Relaxed structures from a DFT study of a 3-layer stack of H-MoTe2 in AbA BcB AbA stacking; sites lettered from the bottom, anions in capitals

They can include metastable forms, forms that only their symmetry keeps from distorting, and reference structures, such as a clean host or a free molecule. Many lattices were held, and may come from another functional.

A free-standing sheet (3 Mo and 6 Te atoms), relaxed in r2SCAN+rVV10:
9
Lattice="3.0624 -1.7681 0 3.0624 1.7681 0 0 0 32" pbc="T T F"
Te 0 0 7.036
Mo 2.042 0 8.833
Te 0 0 10.633
Te 2.042 0 14.201
Mo 4.083 0 16
Te 2.042 0 17.799
Te 0 0 21.367
Mo 2.042 0 23.167
Te 0 0 24.964

A free-standing sheet (3 Mo and 6 Te atoms), relaxed in rev-vdW-DF2:
9
Lattice="3.0509 -1.7614 0 3.0509 1.7614 0 0 0 32" pbc="T T F"
Te 0 0 7.11
Mo 2.034 0 8.924
Te 0 0 10.744
Te 2.034 0 14.183
Mo 4.068 0 16
Te 2.034 0 17.817
Te 0 0 21.256
Mo 2.034 0 23.076
Te 0 0 24.89

A free-standing sheet (3 Mo and 6 Te atoms), relaxed in LDA:
9
Lattice="3.0005 -1.7324 0 3.0005 1.7324 0 0 0 32" pbc="T T F"
Te 0 0 7.261
Mo 2 0 9.06
Te 0 0 10.865
Te 2 0 14.197
Mo 4.001 0 16
Te 2 0 17.803
Te 0 0 21.135
Mo 2 0 22.94
Te 0 0 24.739
